Relaxed point defects in Sr6Cu3N5 (P42mc)

Each is one defect in a periodic cell, named by the atoms that it adds and removes. Nearby atoms may have rearranged, and its site needn't be the most stable one. Unless it was free, the lattice is the bulk crystal's, which may come from another functional.

One interstitial Be atom (BeCu18N30Sr36), relaxed in r2SCAN with the lattice free:
85
Lattice="8.6708 0 0.0138 0 8.6799 0 0.0353 0 22.1483" pbc="T T T"
Sr 8.654 4.336 0.07
Sr 8.571 8.676 0.379
Be 4.25 8.676 0.768
N 5.674 8.676 1.224
Sr 2.565 2.454 1.603
Sr 2.565 6.218 1.603
Sr 6.144 2.438 1.674
Sr 6.144 6.234 1.674
N 0.061 1.97 1.883
N 0.061 6.702 1.883
Cu 0.019 3.139 3.305
Cu 0.019 5.533 3.305
N 4.34 2.499 3.622
Cu 4.325 4.336 3.56
N 4.34 6.173 3.622
Sr 0.008 8.676 3.829
Sr 4.49 8.676 3.944
N 8.59 4.336 4.764
Sr 2.338 2.602 5.305
Sr 6.364 2.644 5.337
Sr 6.364 6.027 5.337
Sr 2.338 6.07 5.305
N 1.901 8.676 5.566
N 6.766 8.676 5.551
Cu 3.126 8.676 6.948
Cu 5.557 8.676 6.957
Cu 4.329 4.336 7.226
N 2.494 4.336 7.29
N 6.164 4.336 7.323
Sr 8.667 8.676 7.481
Sr 8.67 4.336 7.605
N 4.34 8.676 8.388
Sr 2.624 2.315 8.966
Sr 6.033 2.316 8.983
Sr 2.624 6.356 8.966
Sr 6.033 6.356 8.983
N 8.666 1.913 9.198
N 8.666 6.759 9.198
Cu 8.66 3.121 10.6
Cu 8.66 5.551 10.6
Cu 4.321 4.336 10.883
N 4.321 2.499 10.964
N 4.321 6.173 10.964
Sr 8.659 8.676 11.116
Sr 4.323 8.676 11.251
N 8.649 4.336 12.038
Sr 2.298 2.632 12.619
Sr 6.341 2.633 12.63
Sr 2.298 6.04 12.619
Sr 6.341 6.039 12.63
N 1.893 8.676 12.83
N 6.747 8.676 12.837
Cu 3.102 8.676 14.233
Cu 5.534 8.676 14.236
Cu 4.317 4.336 14.535
N 2.481 4.336 14.609
N 6.152 4.336 14.622
Sr 8.652 8.676 14.754
Sr 8.65 4.336 14.913
N 4.316 8.676 15.669
Sr 2.609 2.314 16.264
Sr 6.02 2.307 16.279
Sr 2.609 6.358 16.264
Sr 6.02 6.364 16.279
N 8.648 1.93 16.48
N 8.648 6.742 16.48
Cu 8.662 3.125 17.901
Cu 8.662 5.547 17.901
Cu 4.309 4.336 18.173
N 4.303 2.51 18.261
N 4.303 6.162 18.261
Sr 8.635 8.676 18.361
Sr 4.3 8.676 18.502
N 0.038 4.336 19.34
N 6.601 8.676 19.813
Sr 2.309 2.648 19.923
Sr 6.315 2.639 19.913
Sr 2.309 6.024 19.923
Sr 6.315 6.033 19.913
N 1.965 8.676 19.93
Cu 2.768 8.676 21.525
Cu 5.917 8.676 21.467
Cu 4.363 4.336 21.911
N 2.515 4.336 21.969
N 6.2 4.336 21.971
